Relaxed structures: Fm-3m Cu(110) on Fd-3m La2Hf2O7(110)

9 cells of Cu(110) on 1 of La2Hf2O7(110), with [1-1-4] along [1-10]; the film is strained by +0.3% and +0.3% in the plane and +0.0% along its normal. The learned potential PET-MAD placed the film on the substrate, for up to three pairs of terminations. DFT then relaxed up to 6 Å on each side of the interface, with the rest of the substrate held and the rest of the film rigid, and the same atoms of each slab alone.

The strained slab of Fm-3m Cu(110) alone (Cu90), relaxed in r2SCAN+rVV10:
90
Lattice="7.5917 0 0 0 10.7363 0 0 0 25.6" pbc="T T F"
Cu 6.462 0.867 7.221
Cu 3.088 2.06 7.221
Cu 7.306 3.253 7.221
Cu 3.931 4.446 7.221
Cu 0.557 5.638 7.221
Cu 4.775 6.831 7.221
Cu 1.401 8.024 7.221
Cu 5.619 9.217 7.221
Cu 2.244 10.41 7.221
Cu 4.353 0.27 8.351
Cu 0.979 1.463 8.351
Cu 5.197 2.656 8.351
Cu 1.823 3.849 8.351
Cu 6.04 5.042 8.351
Cu 2.666 6.235 8.351
Cu 6.884 7.428 8.351
Cu 3.51 8.621 8.351
Cu 0.136 9.814 8.351
Cu 6.462 0.867 9.657
Cu 3.088 2.06 9.657
Cu 7.306 3.253 9.657
Cu 3.932 4.446 9.657
Cu 0.558 5.639 9.657
Cu 4.775 6.832 9.657
Cu 1.401 8.025 9.657
Cu 5.619 9.217 9.657
Cu 2.245 10.41 9.657
Cu 4.353 0.27 10.899
Cu 0.979 1.463 10.899
Cu 5.197 2.656 10.899
Cu 1.823 3.849 10.899
Cu 6.04 5.042 10.899
Cu 2.666 6.235 10.899
Cu 6.884 7.428 10.899
Cu 3.51 8.621 10.899
Cu 0.136 9.814 10.899
Cu 6.462 0.866 12.161
Cu 3.088 2.059 12.161
Cu 7.306 3.252 12.161
Cu 3.932 4.445 12.161
Cu 0.557 5.638 12.161
Cu 4.775 6.831 12.161
Cu 1.401 8.024 12.161
Cu 5.619 9.217 12.161
Cu 2.244 10.41 12.161
Cu 4.353 0.27 13.422
Cu 0.979 1.463 13.422
Cu 5.197 2.656 13.422
Cu 1.823 3.849 13.422
Cu 6.04 5.042 13.422
Cu 2.666 6.234 13.422
Cu 6.884 7.427 13.422
Cu 3.51 8.62 13.422
Cu 0.136 9.813 13.422
Cu 6.462 0.867 14.657
Cu 3.088 2.06 14.657
Cu 7.306 3.253 14.657
Cu 3.932 4.446 14.657
Cu 0.558 5.639 14.657
Cu 4.775 6.832 14.657
Cu 1.401 8.024 14.657
Cu 5.619 9.217 14.657
Cu 2.245 10.41 14.657
Cu 4.354 0.273 15.89
Cu 0.98 1.466 15.89
Cu 5.198 2.659 15.89
Cu 1.824 3.852 15.89
Cu 6.041 5.045 15.89
Cu 2.667 6.238 15.89
Cu 6.885 7.43 15.89
Cu 3.511 8.623 15.89
Cu 0.137 9.816 15.89
Cu 6.462 0.867 17.187
Cu 3.087 2.06 17.187
Cu 7.305 3.252 17.187
Cu 3.931 4.445 17.187
Cu 0.557 5.638 17.187
Cu 4.775 6.831 17.187
Cu 1.4 8.024 17.187
Cu 5.618 9.217 17.187
Cu 2.244 10.41 17.187
Cu 4.352 0.269 18.317
Cu 0.978 1.462 18.317
Cu 5.195 2.655 18.317
Cu 1.821 3.848 18.317
Cu 6.039 5.041 18.317
Cu 2.665 6.234 18.317
Cu 6.882 7.426 18.317
Cu 3.508 8.619 18.317
Cu 0.134 9.812 18.317
